Relaxed structures: Pmc21 ScAlN2(010) [wurtzite (10-10)] on Fm-3m CaTe(100)

6 cells of ScAlN2(010) on 5 of CaTe(100), with [100] along [01-3]; the film is strained by +1.9% and +0.9% in the plane and −1.4% along its normal. The learned potential PET-MAD placed the film on the substrate, for up to three pairs of terminations. DFT then relaxed up to 6 Å on each side of the interface, with the rest of the substrate held and the rest of the film rigid, and the same atoms of each slab alone.

The interface (48 Al, 30 Ca, 96 N, 48 Sc and 30 Te atoms), relaxed in r2SCAN+rVV10:
252
Lattice="4.497 8.994 0 -8.994 4.497 0 0 0 53.76" pbc="T T F"
Te -8.991 4.496 7.001
Te -4.494 4.496 7.001
Te 0.003 4.496 7.001
Te -4.494 8.993 7.001
Te 0.003 8.993 7.001
Ca -2.244 2.248 7.166
Ca -6.741 6.745 7.166
Ca -2.244 6.745 7.166
Ca 2.253 6.745 7.166
Ca -2.244 11.242 7.166
Ca -8.987 4.5 10.207
Ca -4.49 4.5 10.207
Ca 0.007 4.5 10.207
Ca -4.49 8.997 10.207
Ca 0.007 8.997 10.207
Te -2.246 2.25 10.259
Te -6.743 6.747 10.259
Te -2.246 6.747 10.259
Te 2.251 6.747 10.259
Te -2.246 11.244 10.259
Te 0 0 13.412
Ca -2.248 2.248 13.412
Te -4.497 4.497 13.412
Te 0 4.497 13.412
Ca -6.745 6.745 13.412
Ca -2.248 6.745 13.412
Ca 2.248 6.745 13.412
Te -4.497 8.994 13.412
Te 0 8.994 13.412
Ca -2.248 11.242 13.412
Ca 0 0 16.592
Te -2.248 2.248 16.592
Ca -4.497 4.497 16.592
Ca 0 4.497 16.592
Te -6.745 6.745 16.592
Te -2.248 6.745 16.592
Te 2.248 6.745 16.592
Ca -4.497 8.994 16.592
Ca 0 8.994 16.592
Te -2.248 11.242 16.592
Ca -2.201 2.151 19.689
Te -0.004 4.497 19.675
Ca -6.633 6.632 19.692
Ca -2.254 11.272 19.73
Te -4.368 4.412 19.807
Ca -2.328 6.843 19.811
Ca 2.207 6.843 19.762
Te -0.038 9.035 19.833
Te -4.583 9.1 19.813
Te -4.466 13.468 19.779
Ca 0.346 4.058 22.55
Te -6.36 6.525 22.748
Te -1.887 1.919 22.92
Te -2.553 7.065 22.933
Te -2.142 11.45 22.914
Ca -3.811 4.278 23.146
Te 1.719 6.815 23.066
Ca -5.003 9.267 23.142
Ca -0.292 9.151 23.294
Ca -8.572 4.604 23.698
N -3.129 3.799 25.617
N -5.73 8.924 25.598
N 0.078 9.646 25.649
Sc -1.265 2.827 25.697
Sc -5.749 5.102 25.699
N -7.609 5.949 25.748
Sc 0.201 5.977 25.666
Sc -3.839 7.896 25.739
Sc 1.989 8.71 25.677
Sc -2.746 11.127 25.723
N -4.604 12.131 25.692
N -1.603 6.809 26
Al -7.117 7.745 26.444
Al -4.21 2.418 26.505
N 0.133 4.106 26.546
Al -5.664 10.637 26.509
Al -2.727 5.404 26.627
N -1.425 1.091 26.732
N -5.908 3.301 26.689
Al -8.721 4.755 26.697
N -4.427 6.244 26.734
N 1.62 7.004 26.717
Al -1.118 8.516 26.657
N -2.811 9.366 26.728
N -3.661 2.198 28.319
N -6.661 7.471 28.293
N -5.128 10.429 28.322
Al -0.416 4.329 28.416
N -8.126 4.431 28.416
N -2.122 5.117 28.375
N -0.594 8.21 28.431
Al -1.983 1.356 28.493
Al -6.444 3.592 28.482
Al -4.986 6.608 28.475
Al 1.067 7.338 28.488
Al -3.45 9.596 28.475
N -0.796 2.645 29.344
N -3.807 7.888 29.349
Sc -3.392 3.923 29.406
N -5.323 4.913 29.367
N 0.691 5.634 29.35
Sc -7.862 6.2 29.403
Sc -1.863 6.907 29.38
N 2.206 8.648 29.372
Sc -6.368 9.183 29.384
Sc -0.382 9.954 29.426
N -2.318 10.901 29.375
Sc -4.874 12.159 29.414
Sc -1.124 2.806 31.463
N -3.06 3.777 31.502
Sc -5.621 5.054 31.463
Sc 0.375 5.804 31.463
N -7.557 6.026 31.502
N -1.561 6.775 31.502
Sc -4.122 8.052 31.463
Sc 1.874 8.802 31.463
N -6.058 9.024 31.502
N -0.062 9.773 31.502
Sc -2.623 11.05 31.463
N -4.559 12.021 31.502
Al -4.191 2.463 32.406
Al -8.688 4.712 32.406
Al -2.692 5.461 32.406
Al -7.189 7.71 32.406
Al -1.193 8.459 32.406
Al -5.69 10.708 32.406
N -1.377 1.058 32.524
N -5.874 3.306 32.524
N 0.122 4.056 32.524
N -4.375 6.304 32.524
N 1.621 7.053 32.524
N -2.876 9.302 32.524
N -3.625 2.183 34.167
N -8.122 4.432 34.167
N -2.126 5.181 34.167
N -6.623 7.43 34.167
N -0.627 8.179 34.167
N -5.124 10.428 34.167
Al -1.942 1.339 34.286
Al -6.439 3.587 34.286
Al -0.443 4.337 34.286
Al -4.94 6.585 34.286
Al 1.056 7.335 34.286
Al -3.441 9.583 34.286
N -0.813 2.655 35.191
Sc -3.37 3.929 35.229
N -5.31 4.903 35.191
N 0.686 5.652 35.191
Sc -7.867 6.178 35.229
Sc -1.871 6.928 35.229
N -3.811 7.901 35.191
N 2.185 8.65 35.191
Sc -6.368 9.176 35.229
Sc -0.372 9.925 35.229
N -2.312 10.899 35.191
Sc -4.869 12.174 35.229
Sc -1.124 2.806 37.299
N -3.06 3.777 37.338
Sc -5.621 5.054 37.299
Sc 0.375 5.804 37.299
N -7.557 6.026 37.338
N -1.561 6.775 37.338
Sc -4.122 8.052 37.299
Sc 1.874 8.802 37.299
N -6.058 9.024 37.338
N -0.062 9.773 37.338
Sc -2.623 11.05 37.299
N -4.559 12.021 37.338
Al -4.191 2.463 38.242
Al -8.688 4.712 38.242
Al -2.692 5.461 38.242
Al -7.189 7.71 38.242
Al -1.193 8.459 38.242
Al -5.69 10.708 38.242
N -1.377 1.058 38.36
N -5.874 3.306 38.36
N 0.122 4.056 38.36
N -4.375 6.304 38.36
N 1.621 7.053 38.36
N -2.876 9.302 38.36
N -3.625 2.183 40.003
N -8.122 4.432 40.003
N -2.126 5.181 40.003
N -6.623 7.43 40.003
N -0.627 8.179 40.003
N -5.124 10.428 40.003
Al -1.942 1.339 40.122
Al -6.439 3.587 40.122
Al -0.443 4.337 40.122
Al -4.94 6.585 40.122
Al 1.056 7.335 40.122
Al -3.441 9.583 40.122
N -0.813 2.655 41.027
N -5.31 4.903 41.027
N 0.686 5.652 41.027
N -3.811 7.901 41.027
N 2.185 8.65 41.027
N -2.312 10.899 41.027
Sc -3.37 3.929 41.065
Sc -7.867 6.178 41.065
Sc -1.871 6.928 41.065
Sc -6.368 9.176 41.065
Sc -0.372 9.925 41.065
Sc -4.869 12.174 41.065
Sc -1.12 2.811 43.128
Sc -5.617 5.06 43.128
Sc 0.379 5.809 43.128
Sc -4.118 8.058 43.128
Sc 1.878 8.807 43.128
Sc -2.619 11.056 43.128
N -3.055 3.778 43.169
N -7.552 6.027 43.169
N -1.556 6.776 43.169
N -6.053 9.025 43.169
N -0.057 9.774 43.169
N -4.554 12.023 43.169
Al -4.192 2.472 44.044
Al -8.689 4.721 44.044
Al -2.693 5.47 44.044
Al -7.19 7.719 44.044
Al -1.194 8.468 44.044
Al -5.691 10.717 44.044
N -1.371 1.062 44.161
N -5.867 3.31 44.161
N 0.128 4.06 44.161
N -4.368 6.308 44.161
N 1.628 7.058 44.161
N -2.869 9.306 44.161
N -3.612 2.182 45.827
N -8.109 4.43 45.827
N -2.113 5.18 45.827
N -6.61 7.428 45.827
N -0.614 8.178 45.827
N -5.111 10.426 45.827
Al -1.895 1.322 45.968
Al -6.392 3.571 45.968
Al -0.396 4.32 45.968
Al -4.893 6.569 45.968
Al 1.103 7.318 45.968
Al -3.394 9.567 45.968
N -0.728 2.612 46.769
Sc -3.413 3.957 46.782
N -5.225 4.861 46.769
N 0.771 5.61 46.769
Sc -7.91 6.205 46.782
Sc -1.914 6.954 46.782
N -3.726 7.859 46.769
N 2.27 8.608 46.769
Sc -6.411 9.203 46.782
Sc -0.415 9.953 46.782
N -2.227 10.857 46.769
Sc -4.912 12.201 46.782

The strained slab of Pmc21 ScAlN2(010) [wurtzite (10-10)] alone (48 Al, 96 N and 48 Sc atoms), relaxed in r2SCAN+rVV10:
192
Lattice="4.497 8.994 0 -8.994 4.497 0 0 0 34.56" pbc="T T F"
Sc -1.154 2.833 6.729
Sc -5.648 5.079 6.73
Sc 0.344 5.831 6.729
Sc -4.149 8.077 6.73
Sc 1.849 8.826 6.73
Sc -2.655 11.078 6.729
N -2.967 3.739 6.776
N -7.461 5.986 6.776
N -1.469 6.738 6.777
N -5.962 8.984 6.776
N 0.036 9.733 6.776
N -4.468 11.984 6.776
Al -4.146 2.453 7.574
Al -8.642 4.704 7.575
Al -2.647 5.452 7.575
Al -7.143 7.701 7.574
Al -1.146 8.452 7.574
Al -5.645 10.698 7.575
N -1.371 1.069 7.706
N -5.87 3.315 7.705
N 0.127 4.066 7.705
N -4.37 6.314 7.707
N 1.625 7.062 7.706
N -2.871 9.313 7.705
N -3.626 2.195 9.382
N -8.123 4.443 9.382
N -2.127 5.192 9.382
N -6.625 7.441 9.382
N -0.628 8.19 9.382
N -5.125 10.439 9.382
Al -1.949 1.356 9.492
Al -6.445 3.604 9.492
Al -0.449 4.353 9.492
Al -4.947 6.602 9.492
Al 1.049 7.351 9.492
Al -3.447 9.6 9.492
N -0.803 2.656 10.374
Sc -3.367 3.939 10.416
N -5.3 4.905 10.374
N 0.696 5.654 10.375
Sc -7.864 6.187 10.417
Sc -1.868 6.937 10.416
N -3.801 7.903 10.374
N 2.195 8.652 10.374
Sc -6.365 9.185 10.417
Sc -0.369 9.934 10.417
N -2.302 10.901 10.375
Sc -4.866 12.183 10.416
Sc -1.12 2.81 12.479
N -3.057 3.781 12.518
Sc -5.617 5.059 12.479
Sc 0.379 5.808 12.479
N -7.554 6.03 12.518
N -1.558 6.779 12.518
Sc -4.118 8.056 12.479
Sc 1.878 8.806 12.479
N -6.055 9.028 12.518
N -0.059 9.777 12.518
Sc -2.619 11.055 12.479
N -4.556 12.026 12.518
Al -4.188 2.467 13.422
Al -8.685 4.716 13.422
Al -2.689 5.465 13.422
Al -7.186 7.714 13.422
Al -1.19 8.463 13.422
Al -5.687 10.712 13.422
N -1.373 1.062 13.54
N -5.87 3.31 13.54
N 0.126 4.06 13.54
N -4.371 6.308 13.54
N 1.625 7.058 13.54
N -2.872 9.306 13.54
N -3.621 2.188 15.183
N -8.118 4.436 15.183
N -2.122 5.186 15.183
N -6.619 7.434 15.183
N -0.623 8.184 15.183
N -5.12 10.432 15.183
Al -1.939 1.343 15.302
Al -6.436 3.591 15.302
Al -0.44 4.341 15.302
Al -4.937 6.589 15.302
Al 1.059 7.339 15.302
Al -3.438 9.587 15.302
N -0.809 2.659 16.206
Sc -3.367 3.934 16.245
N -5.306 4.907 16.206
N 0.69 5.657 16.206
Sc -7.864 6.182 16.245
Sc -1.868 6.932 16.245
N -3.808 7.905 16.206
N 2.189 8.655 16.206
Sc -6.365 9.18 16.245
Sc -0.369 9.93 16.245
N -2.308 10.903 16.206
Sc -4.866 12.178 16.245
Sc -1.12 2.81 18.315
Sc -5.617 5.059 18.315
Sc 0.379 5.808 18.315
Sc -4.118 8.056 18.315
Sc 1.878 8.806 18.315
Sc -2.619 11.055 18.315
N -3.057 3.781 18.354
N -7.554 6.03 18.354
N -1.558 6.779 18.354
N -6.055 9.028 18.354
N -0.059 9.777 18.354
N -4.556 12.026 18.354
Al -4.188 2.467 19.258
Al -8.685 4.716 19.258
Al -2.689 5.465 19.258
Al -7.186 7.714 19.258
Al -1.19 8.463 19.258
Al -5.687 10.712 19.258
N -1.373 1.062 19.376
N -5.87 3.31 19.376
N 0.126 4.06 19.376
N -4.371 6.308 19.376
N 1.625 7.058 19.376
N -2.872 9.306 19.376
N -3.621 2.188 21.019
N -8.118 4.436 21.019
N -2.122 5.186 21.019
N -6.619 7.434 21.019
N -0.623 8.184 21.019
N -5.12 10.432 21.019
Al -1.939 1.343 21.138
Al -6.436 3.591 21.138
Al -0.44 4.341 21.138
Al -4.937 6.589 21.138
Al 1.059 7.339 21.138
Al -3.438 9.587 21.138
N -0.809 2.659 22.042
N -5.306 4.907 22.042
N 0.69 5.657 22.042
N -3.808 7.905 22.042
N 2.189 8.655 22.042
N -2.308 10.903 22.042
Sc -3.367 3.934 22.081
Sc -7.864 6.182 22.081
Sc -1.868 6.932 22.081
Sc -6.365 9.18 22.081
Sc -0.369 9.93 22.081
Sc -4.866 12.178 22.081
Sc -1.116 2.815 24.144
Sc -5.614 5.064 24.144
Sc 0.383 5.813 24.144
Sc -4.114 8.062 24.144
Sc 1.882 8.811 24.144
Sc -2.615 11.06 24.144
N -3.051 3.782 24.185
N -7.548 6.031 24.185
N -1.552 6.78 24.185
N -6.049 9.029 24.185
N -0.053 9.778 24.185
N -4.55 12.027 24.185
Al -4.189 2.476 25.06
Al -8.686 4.725 25.06
Al -2.69 5.474 25.06
Al -7.187 7.723 25.06
Al -1.191 8.472 25.06
Al -5.688 10.721 25.06
N -1.367 1.066 25.177
N -5.864 3.314 25.177
N 0.132 4.064 25.177
N -4.365 6.312 25.177
N 1.631 7.062 25.177
N -2.866 9.31 25.177
N -3.609 2.186 26.842
N -8.106 4.434 26.842
N -2.11 5.184 26.842
N -6.607 7.432 26.842
N -0.611 8.182 26.842
N -5.108 10.43 26.842
Al -1.892 1.327 26.984
Al -6.389 3.575 26.984
Al -0.393 4.324 26.984
Al -4.89 6.573 26.984
Al 1.106 7.322 26.984
Al -3.391 9.571 26.984
N -0.724 2.616 27.785
Sc -3.41 3.961 27.798
N -5.221 4.865 27.785
N 0.775 5.614 27.785
Sc -7.907 6.209 27.798
Sc -1.911 6.959 27.798
N -3.722 7.863 27.785
N 2.274 8.612 27.785
Sc -6.408 9.207 27.798
Sc -0.412 9.957 27.798
N -2.223 10.861 27.785
Sc -4.909 12.205 27.798
